Relaxed point defects in PbGe4Hg10Te20 (I-4)

Each is one defect in a periodic cell, named by the atoms that it adds and removes. Nearby atoms may have rearranged, and its site needn't be the most stable one. Unless it was free, the lattice is the bulk crystal's, which may come from another functional.

One interstitial Cu atom (CuGe8Hg20Pb2Te40), relaxed in r2SCAN+rVV10 with the lattice free:
71
Lattice="-0.0047 0.0065 12.2348 -0.0184 13.7899 0.0072 -13.8829 13.8017 -12.2227" pbc="T T T"
Te -13.074 18.954 -10.602
Hg -12.459 16.584 -9.173
Te -9.319 13.235 -7.768
Te -10.072 17.239 -7.755
Te -12.11 21.451 -7.807
Te -12.864 25.459 -7.757
Hg -8.179 11.128 -6.226
Hg -11.237 19.291 -6.172
Hg -13.847 13.812 -6.132
Ge -9.711 15.23 -6.122
Ge -12.435 23.442 -6.141
Te -10.388 24.007 -4.573
Te -6.136 12.075 -4.479
Te -11.724 14.835 -4.507
Te -7.69 15.53 -4.496
Te -13.323 18.302 -4.514
Te -9.127 20.078 -4.421
Hg -5.37 9.72 -3.204
Cu -9.752 22.087 -3.008
Hg -11.098 12.522 -2.945
Hg -8.298 17.801 -2.889
Te -13.502 25.425 -1.838
Te -8.67 13.081 -1.676
Te -5.146 14.539 -1.667
Te -5.903 18.559 -1.65
Te -2.397 6.321 -1.614
Te -7.738 9.025 -1.609
Te -3.104 10.377 -1.581
Te -10.738 17.25 -1.604
Te -11.694 21.328 -1.55
Pb -0.012 0.03 -0.01
Hg -1.32 4.189 -0.037
Ge -2.766 8.337 0.007
Ge -8.39 11.051 -0.048
Ge -5.468 16.546 -0.024
Ge -11.062 19.292 0
Hg -4.199 12.443 0.054
Hg -9.659 15.167 0.067
Hg -6.885 20.614 0.074
Hg -12.596 23.551 0.065
Te -4.755 7.902 1.647
Te -10.388 10.687 1.588
Te -6.385 11.426 1.588
Te -7.481 16.189 1.603
Te -3.446 16.927 1.58
Te -9.077 19.713 1.642
Te -0.775 8.659 1.671
Te -2.219 13.39 1.84
Te -11.669 14.204 1.806
Hg -4.112 5.489 3.032
Hg -6.933 13.803 3.049
Hg -1.404 11.02 3.108
Hg -9.732 22.109 3.052
Te -7.306 9.137 4.225
Te -6.537 18.505 4.258
Te -0.979 2.124 4.433
Te -1.745 6.15 4.439
Te -3.785 10.348 4.531
Te -4.546 14.386 4.467
Ge -1.44 4.12 6.057
Pb -6.863 6.943 6.072
Hg -2.711 8.246 6.13
Ge -4.125 12.4 6.111
Hg -5.601 16.521 6.056
Te -3.464 3.762 7.662
Te -0.562 9.302 7.715
Te -2.126 12.825 7.735
Te -4.672 7.272 7.954
Hg -0.106 6.872 9.037
Hg -2.793 15.212 9.152
Te -0.382 2.231 10.375
